Relaxed structures: P42/mnm MgF2(100) on R-3m AgScO2(01-12)

6 cells of MgF2(100) on 4 of AgScO2(01-12), with [010] along [4-1-3-1]; the film is strained by +0.3% and −1.1% in the plane and +0.5% along its normal. The learned potential PET-MAD placed the film on the substrate, for up to three pairs of terminations. DFT then relaxed up to 6 Å on each side of the interface, with the rest of the substrate held and the rest of the film rigid, and the same atoms of each slab alone.

The interface (28 Ag, 96 F, 48 Mg, 56 O and 28 Sc atoms), relaxed in r2SCAN+rVV10:
256
Lattice="6.3988 6.4604 0 -6.3988 6.4604 0 0 0 50.4" pbc="T T F"
O -3.2 3.623 6.898
O -0.001 3.623 6.898
O 3.198 3.623 6.898
O -0.001 10.083 6.898
Ag -0.001 1.649 7.478
Sc -1.598 4.682 7.488
Sc 1.601 4.682 7.488
Ag -3.2 8.109 7.478
Ag -0.001 8.11 7.478
Ag 3.198 8.11 7.478
Sc -1.598 11.142 7.488
Sc 1.601 11.142 7.488
O -3.199 6.079 7.923
O 0 6.079 7.923
O 3.199 6.079 7.923
O 0 12.54 7.923
O -1.599 4.469 9.502
O 1.6 4.469 9.502
O -1.599 10.929 9.502
O 1.6 10.929 9.502
Sc -3.2 5.757 10.007
Sc 0 5.757 10.007
Sc 3.199 5.757 10.007
Sc 0 12.217 10.007
Ag -1.599 2.486 10.084
Ag 1.601 2.486 10.084
Ag -1.599 8.946 10.084
Ag 1.601 8.946 10.084
O -4.798 6.96 10.619
O -1.599 6.96 10.619
O 1.601 6.96 10.619
O 4.8 6.96 10.619
O -3.199 5.272 12.078
O 0 5.272 12.078
O 3.199 5.272 12.078
O 0 11.732 12.078
Ag -3.199 3.292 12.669
Ag 0 3.292 12.669
Ag 3.199 3.292 12.669
Sc -4.799 6.522 12.669
Sc -1.6 6.522 12.669
Sc 1.6 6.522 12.669
Sc 4.799 6.522 12.669
Ag 0 9.752 12.669
O 0 1.311 13.26
O -3.199 7.772 13.26
O 0 7.772 13.26
O 3.199 7.772 13.26
O -4.799 6.064 14.733
O -1.6 6.064 14.733
O 1.6 6.064 14.733
O 4.799 6.064 14.733
Sc 0 0.854 15.324
Ag -1.6 4.084 15.324
Ag 1.6 4.084 15.324
Sc -3.199 7.314 15.324
Sc 0 7.314 15.324
Sc 3.199 7.314 15.324
Ag -1.6 10.544 15.324
Ag 1.6 10.544 15.324
O -1.6 2.103 15.915
O 1.6 2.103 15.915
O -1.6 8.564 15.915
O 1.6 8.564 15.915
O 0 0.396 17.388
O -3.199 6.856 17.388
O 0 6.856 17.388
O 3.199 6.856 17.388
Sc -1.6 1.646 17.979
Sc 1.6 1.646 17.979
Ag -3.199 4.876 17.979
Ag 0 4.876 17.979
Ag 3.199 4.876 17.979
Sc -1.6 8.106 17.979
Sc 1.6 8.106 17.979
Ag 0 11.336 17.979
O 0 2.896 18.57
O -3.199 9.356 18.57
O 0 9.356 18.57
O 3.199 9.356 18.57
O -4.804 7.633 20.021
O -1.591 7.643 20.029
O 1.602 7.647 20.034
O 4.79 7.641 20.028
Sc 0.001 2.401 20.629
Ag -4.779 5.647 20.616
Ag -1.622 5.645 20.57
Ag 1.616 5.65 20.585
Ag 4.763 5.64 20.566
Sc -3.203 8.864 20.627
Sc 0.008 8.884 20.651
Sc 3.194 8.861 20.655
O -1.602 3.671 21.216
O 1.593 3.678 21.215
O -1.613 10.128 21.203
O 1.622 10.135 21.254
O -3.235 8.425 22.641
O 0.001 1.987 22.659
O 0.017 8.436 22.69
O 3.205 8.435 22.721
Ag -0.016 6.346 22.933
Ag -0.138 12.777 22.943
Sc 1.594 3.222 23.239
Sc -1.578 3.296 23.231
Ag -3.103 6.408 23.165
Ag 3.179 6.397 23.233
Sc -1.601 9.749 23.238
Sc 1.611 9.757 23.308
O -0.017 10.819 23.813
O 3.15 4.425 23.953
O -3.116 4.471 23.95
O 0.031 4.454 23.992
F -1.475 2.006 25.042
F -5.421 6.443 25.072
F -2.182 8.87 25.109
F 1.472 2.667 25.346
F -0.689 6.821 25.386
F 2.012 9.558 25.555
Mg 0.456 5.399 25.706
Mg 3.085 3.814 25.963
Mg -4.538 5.092 26.068
Mg 0.174 1.322 26.156
Mg -2.527 2.999 26.293
F 2.249 5.499 26.392
Mg -1.034 8.321 26.496
F -2.782 4.8 26.984
F -1.631 10.157 27.113
F -0.674 2.712 27.233
F -4.893 6.91 27.34
F 0.544 7.976 27.366
F 5.175 6.435 27.492
F -0.149 5.196 27.558
F 0.994 10.732 27.648
F 2.126 3.156 27.729
F -2.233 7.453 27.709
F 3.142 8.51 27.748
Mg -1.787 5.729 28.546
Mg -0.703 11.209 28.503
Mg 0.388 3.611 28.623
Mg 3.595 6.844 28.595
Mg -3.907 7.897 28.657
Mg 1.418 8.998 28.652
F 3.96 5.119 29.424
F -1.355 4.055 29.502
F -3.443 6.165 29.528
F 1.916 7.244 29.537
F -0.298 9.495 29.517
F 0.792 1.924 29.551
F 1.325 4.601 30.011
F -0.792 6.739 29.972
F 4.541 7.812 30.008
F -2.945 8.883 30.044
F 2.394 9.971 30.021
F 0.25 12.149 29.976
Mg -0.165 0.923 30.922
Mg -2.298 3.076 30.922
Mg 3.034 4.153 30.922
Mg -4.431 5.229 30.922
Mg 0.901 6.306 30.922
Mg -1.232 8.46 30.922
F -0.593 2.634 31.828
F -2.726 4.787 31.828
F 2.606 5.864 31.828
F -4.859 6.941 31.828
F 0.473 8.017 31.828
F -1.66 10.171 31.828
F 2.072 3.174 32.323
F -0.061 5.328 32.323
F 5.271 6.405 32.323
F -2.194 7.481 32.323
F 3.139 8.558 32.323
F 1.006 10.711 32.323
Mg 0.367 3.616 33.227
Mg -1.766 5.769 33.227
Mg 3.566 6.846 33.227
Mg -3.899 7.922 33.227
Mg 1.433 8.999 33.227
Mg -0.7 11.153 33.227
F 0.794 1.903 34.133
F -1.339 4.056 34.133
F 3.993 5.133 34.133
F -3.472 6.21 34.133
F 1.86 7.287 34.133
F -0.273 9.44 34.133
F 1.329 4.595 34.627
F -0.804 6.748 34.627
F 4.529 7.825 34.627
F -2.937 8.902 34.627
F 2.396 9.979 34.627
F 0.263 12.132 34.627
Mg -0.165 0.923 35.534
Mg -2.298 3.076 35.534
Mg 3.034 4.153 35.534
Mg -4.431 5.229 35.534
Mg 0.901 6.306 35.534
Mg -1.232 8.46 35.534
F -0.593 2.634 36.44
F -2.726 4.787 36.44
F 2.606 5.864 36.44
F -4.859 6.941 36.44
F 0.473 8.017 36.44
F -1.66 10.171 36.44
F 2.072 3.174 36.934
F -0.061 5.328 36.934
F 5.271 6.405 36.934
F -2.194 7.481 36.934
F 3.139 8.558 36.934
F 1.006 10.711 36.934
Mg 0.367 3.616 37.839
Mg -1.766 5.769 37.839
Mg 3.566 6.846 37.839
Mg -3.899 7.922 37.839
Mg 1.433 8.999 37.839
Mg -0.7 11.153 37.839
F 0.781 1.887 38.732
F -1.351 4.04 38.732
F 3.981 5.117 38.732
F -3.485 6.194 38.732
F 1.848 7.27 38.732
F -0.285 9.424 38.732
F 1.31 4.574 39.277
F -0.823 6.728 39.277
F 4.51 7.804 39.277
F -2.955 8.881 39.277
F 2.377 9.958 39.277
F 0.244 12.111 39.277
Mg -0.163 0.925 40.16
Mg -2.296 3.079 40.16
Mg 3.036 4.155 40.16
Mg -4.429 5.232 40.16
Mg 0.903 6.309 40.16
Mg -1.23 8.462 40.16
F -0.553 2.677 41.028
F -2.686 4.831 41.028
F 2.647 5.907 41.028
F -4.818 6.984 41.028
F 0.514 8.061 41.028
F -1.619 10.214 41.028
F 2.153 3.259 41.669
F 0.02 5.412 41.669
F 5.352 6.489 41.669
F -2.113 7.566 41.669
F 3.219 8.642 41.669
F 1.086 10.796 41.669
Mg 0.327 3.577 42.508
Mg -1.805 5.731 42.508
Mg 3.527 6.807 42.508
Mg -3.938 7.884 42.508
Mg 1.394 8.961 42.508
Mg -0.739 11.114 42.508
F 0.96 2.069 43.483
F -1.173 4.223 43.483
F 4.16 5.3 43.483
F -3.306 6.376 43.483
F 2.027 7.453 43.483
F -0.106 9.607 43.483

The strained slab of P42/mnm MgF2(100) alone (96 F and 48 Mg atoms), relaxed in r2SCAN+rVV10:
144
Lattice="6.3988 6.4604 0 -6.3988 6.4604 0 0 0 32" pbc="T T F"
F 1.474 4.74 6.919
F -0.658 6.896 6.917
F 4.676 7.973 6.917
F -2.79 9.05 6.917
F 2.543 10.127 6.917
F 0.41 12.279 6.917
Mg -0.21 0.879 7.87
Mg -2.343 3.032 7.87
Mg 2.988 4.109 7.87
Mg -4.476 5.186 7.87
Mg 0.855 6.262 7.87
Mg -1.277 8.416 7.87
F -0.515 2.716 8.709
F -2.648 4.869 8.709
F 2.684 5.947 8.707
F -4.781 7.023 8.708
F 0.551 8.1 8.708
F -1.582 10.253 8.708
F 2.111 3.213 9.355
F -0.022 5.366 9.355
F 5.311 6.443 9.354
F -2.155 7.52 9.354
F 3.178 8.596 9.354
F 1.044 10.75 9.354
Mg 0.367 3.613 10.212
Mg -1.766 5.767 10.212
Mg 3.567 6.844 10.212
Mg -3.898 7.92 10.212
Mg 1.434 8.997 10.212
Mg -0.699 11.15 10.212
F 0.774 1.877 11.1
F -1.36 4.03 11.1
F 3.973 5.107 11.1
F -3.492 6.184 11.1
F 1.84 7.261 11.1
F -0.293 9.414 11.1
F 1.309 4.572 11.65
F -0.824 6.725 11.65
F 4.509 7.802 11.65
F -2.956 8.879 11.65
F 2.376 9.956 11.649
F 0.243 12.109 11.65
Mg -0.171 0.917 12.542
Mg -2.304 3.071 12.542
Mg 3.028 4.147 12.542
Mg -4.437 5.224 12.542
Mg 0.895 6.301 12.542
Mg -1.238 8.454 12.542
F -0.599 2.628 13.448
F -2.732 4.782 13.448
F 2.6 5.858 13.448
F -4.865 6.935 13.448
F 0.467 8.012 13.448
F -1.666 10.165 13.448
F 2.066 3.169 13.943
F -0.067 5.322 13.943
F 5.266 6.399 13.943
F -2.199 7.476 13.943
F 3.133 8.553 13.943
F 1 10.706 13.943
Mg 0.361 3.61 14.847
Mg -1.772 5.763 14.847
Mg 3.56 6.84 14.847
Mg -3.905 7.917 14.847
Mg 1.427 8.994 14.847
Mg -0.706 11.147 14.847
F 0.788 1.897 15.752
F -1.345 4.051 15.752
F 3.987 5.128 15.752
F -3.478 6.204 15.752
F 1.854 7.281 15.752
F -0.279 9.434 15.752
F 1.323 4.589 16.246
F -0.809 6.743 16.246
F 4.523 7.82 16.246
F -2.942 8.896 16.246
F 2.39 9.973 16.246
F 0.257 12.127 16.246
Mg -0.171 0.917 17.154
Mg -2.304 3.071 17.154
Mg 3.028 4.147 17.154
Mg -4.437 5.224 17.154
Mg 0.895 6.301 17.154
Mg -1.238 8.454 17.154
F -0.599 2.628 18.059
F -2.732 4.782 18.059
F 2.6 5.858 18.059
F -4.865 6.935 18.059
F 0.467 8.012 18.059
F -1.666 10.165 18.059
F 2.066 3.169 18.554
F -0.067 5.322 18.554
F 5.266 6.399 18.554
F -2.199 7.476 18.554
F 3.133 8.553 18.554
F 1 10.706 18.554
Mg 0.361 3.61 19.459
Mg -1.772 5.763 19.459
Mg 3.56 6.84 19.459
Mg -3.905 7.917 19.459
Mg 1.427 8.994 19.459
Mg -0.706 11.147 19.459
F 0.776 1.881 20.352
F -1.357 4.035 20.352
F 3.975 5.112 20.352
F -3.49 6.188 20.352
F 1.842 7.265 20.352
F -0.291 9.418 20.352
F 1.305 4.569 20.896
F -0.828 6.722 20.896
F 4.504 7.799 20.896
F -2.961 8.876 20.896
F 2.371 9.953 20.896
F 0.238 12.106 20.896
Mg -0.169 0.92 21.78
Mg -2.302 3.073 21.78
Mg 3.03 4.15 21.78
Mg -4.435 5.227 21.78
Mg 0.897 6.303 21.78
Mg -1.235 8.457 21.78
F -0.558 2.672 22.647
F -2.691 4.825 22.647
F 2.641 5.902 22.647
F -4.824 6.979 22.647
F 0.508 8.056 22.647
F -1.625 10.209 22.647
F 2.147 3.253 23.289
F 0.014 5.407 23.289
F 5.347 6.484 23.289
F -2.119 7.56 23.289
F 3.214 8.637 23.289
F 1.081 10.79 23.289
Mg 0.322 3.571 24.128
Mg -1.811 5.725 24.128
Mg 3.521 6.802 24.128
Mg -3.944 7.878 24.128
Mg 1.388 8.955 24.128
Mg -0.745 11.109 24.128
F 0.954 2.064 25.103
F -1.179 4.217 25.103
F 4.154 5.294 25.103
F -3.311 6.371 25.103
F 2.021 7.447 25.103
F -0.112 9.601 25.103
